Relaxed surfaces of ONa3N3 (P4/mbm)

Miller indices refer to the conventional cell with roughly a = 6.5 Å, c = 4.6 Å. A slab's termination, or an adsorbate's site, needn't be the most stable one. Unless it was free, the lattice is the bulk crystal's, which may come from another functional.

A (001) slab (18 N, 18 Na and 6 O atoms), relaxed in r2SCAN+rVV10 with the first 14 atoms held:
42
Lattice="6.4848 0 0 0 6.4848 0 0 0 26.3729" pbc="T T F"
Na 0 0 12.031
N 3.242 0 12.031
N 2.41 0.833 12.031
N 5.652 2.41 12.031
N 0 3.242 12.031
Na 3.242 3.242 12.031
N 0.833 4.075 12.031
N 4.075 5.652 12.031
O 0 0 14.342
Na 1.641 1.601 14.342
Na 4.883 1.641 14.342
O 3.242 3.242 14.342
Na 1.601 4.844 14.342
Na 4.844 4.883 14.342
N 3.242 0 7.328
N 2.41 0.832 7.34
N 5.652 2.41 7.34
N 0 3.242 7.328
N 0.832 4.075 7.34
N 4.075 5.652 7.34
Na 0 0 7.469
Na 3.242 3.242 7.469
O 0 0 9.72
Na 1.665 1.578 9.702
Na 4.907 1.665 9.702
O 3.242 3.242 9.72
Na 1.578 4.82 9.702
Na 4.82 4.907 9.702
Na 0 0 16.649
Na 3.242 3.242 16.649
N 3.242 0 16.661
N 2.41 0.833 16.662
N 5.652 2.41 16.662
N 0 3.242 16.661
N 0.833 4.075 16.662
N 4.075 5.652 16.662
O 0 0 18.953
Na 1.635 1.607 18.987
Na 4.878 1.635 18.987
O 3.242 3.242 18.953
Na 1.607 4.849 18.987
Na 4.849 4.878 18.987

A (100) slab (12 N, 12 Na and 4 O atoms), relaxed in r2SCAN+rVV10:
28
Lattice="4.6212 0 0 0 6.4848 0 0 0 27.7499" pbc="T T F"
Na 0 5.069 7.489
N 2.311 4.108 7.641
N 2.311 3.375 8.569
Na 2.311 0.03 9.169
O 0 6.359 9.185
N 2.311 2.658 9.499
Na 0 1.762 10.376
Na 0 4.846 10.81
N 2.311 5.563 11.524
O 0 3.095 12.231
Na 2.311 3.139 12.211
N 2.311 6.411 12.341
N 2.311 0.773 13.156
Na 0 1.434 13.799
Na 0 4.677 13.951
N 2.311 4.016 14.594
N 2.311 3.168 15.409
O 0 6.338 15.519
Na 2.311 6.381 15.539
N 2.311 2.321 16.225
Na 0 1.604 16.94
Na 0 5.005 17.374
N 2.311 5.901 18.25
O 0 3.117 18.565
Na 2.311 3.272 18.581
N 2.311 0.133 19.181
N 2.311 0.865 20.109
Na 0 1.827 20.261

A (110) slab (18 N, 18 Na and 6 O atoms), relaxed in r2SCAN+rVV10 with the first 14 atoms held:
42
Lattice="4.6212 0 0 0 9.1708 0 0 0 27.4889" pbc="T T F"
O 0 0 12.023
Na 2.311 0 12.023
Na 0 2.293 11.995
O 0 4.585 12.023
Na 2.311 4.585 12.023
Na 0 6.878 12.051
N 2.311 6.878 13.139
Na 0 0.028 14.316
N 2.311 1.115 14.316
N 2.311 2.293 14.316
N 2.311 3.47 14.316
Na 0 4.557 14.316
N 2.311 6.878 14.316
N 2.311 6.878 15.493
Na 0 6.902 7.076
Na 0 2.315 7.287
Na 2.31 0.071 7.48
Na 2.31 4.558 7.481
O 0 4.674 7.468
O 0 9.13 7.467
N 2.31 2.316 8.482
N 2.31 2.304 9.661
Na 0 4.671 9.735
N 2.31 6.887 9.749
N 2.311 8.064 9.737
Na 0 9.104 9.735
N 2.31 5.71 9.756
N 2.311 2.291 10.836
O 0.003 0.005 16.593
O 0.003 4.581 16.593
Na 2.325 4.602 16.622
Na 4.605 6.878 16.609
Na 2.326 9.154 16.622
Na 0.064 2.293 16.661
N 2.049 2.293 17.96
Na 0.202 0.142 18.824
N 2.923 2.293 18.752
Na 0.201 4.443 18.824
N 2.396 5.699 19.023
N 2.393 6.877 19.031
N 2.397 8.056 19.022
N 3.819 2.292 19.511

A (102) slab (30 N, 30 Na and 10 O atoms), relaxed in r2SCAN+rVV10 with the first 26 atoms held:
70
Lattice="6.4848 0 0 0 13.7682 0 0 0 25.6894" pbc="T T F"
N 2.41 9.219 10.933
O 0 1.551 11.212
Na 0 8.435 11.212
N 3.242 8.435 11.212
N 4.075 7.651 11.492
Na 4.844 0.043 11.75
Na 1.601 0.005 11.763
N 0.833 6.165 12.021
N 0 5.381 12.301
Na 3.242 5.381 12.301
O 3.242 12.265 12.301
N 5.652 4.597 12.58
Na 4.883 10.756 12.838
Na 1.641 10.719 12.851
N 2.41 3.111 13.109
Na 0 2.327 13.389
N 3.242 2.327 13.389
O 0 9.211 13.389
N 4.075 1.542 13.668
Na 1.601 7.665 13.94
Na 4.844 7.702 13.926
N 0.833 0.057 14.198
O 3.242 6.156 14.477
N 0 13.04 14.477
Na 3.242 13.04 14.477
N 5.652 12.256 14.757
Na 2.376 12.328 7.407
N 5.188 2.799 7.775
N 2.14 1.155 8.016
Na 2.893 3.638 8.093
Na 5.061 9.291 8.112
N 6.026 3.498 8.207
O 3.355 10.615 8.179
Na 1.662 9.282 8.579
N 0.384 4.178 8.675
N 0.44 12.301 8.844
N 2.796 1.055 8.991
O 0.002 7.816 9.043
Na 6.266 0.899 9.054
Na 1.519 6.168 9.533
Na 4.933 6.22 9.56
N 0.089 11.946 9.909
N 3.445 0.973 9.969
O 3.265 4.653 10.024
Na 3.443 11.382 10.24
Na 4.787 3.065 10.73
Na 1.549 3.192 10.772
N 6.22 11.609 10.98
N 2.978 9.867 14.709
Na 4.792 4.516 14.917
Na 1.545 4.643 14.959
Na 0.2 10.094 15.45
O 0.023 3.055 15.665
N 0.203 6.734 15.721
N 3.332 9.53 15.78
Na 1.691 1.488 16.13
Na 4.761 1.539 16.156
Na 3.024 6.808 16.635
O 3.244 13.659 16.646
N 6.039 6.652 16.698
N 3.683 9.175 16.846
N 3.626 3.529 17.014
Na 4.904 12.194 17.11
N 2.784 4.209 17.483
O 0.113 10.861 17.51
Na 6.135 4.069 17.596
Na 1.818 12.185 17.578
N 5.382 6.552 17.674
N 1.945 4.908 17.914
Na 5.618 9.148 18.283
